Relaxed crystal structures

Cu2GaGePS3 (Cm), relaxed in r2SCAN:
{"group": "Cm", "cell": {"a": 12.45, "b": 3.72, "c": 6.536, "beta": 99.34}, "sites": [["Cu", "2a", 0.5, 0, 0.5], ["Cu", "2a", 0.247, 0, 0.7531], ["Ga", "2a", 0.7521, 0, 0.2456], ["Ge", "2a", 0.0056, 0, -0.008], ["P", "2a", 0.5613, 0, 0.1993], ["S", "2a", 0.3114, 0, 0.4418], ["S", "2a", 0.0621, 0, 0.6871], ["S", "2a", 0.8181, 0, 0.9337]]}
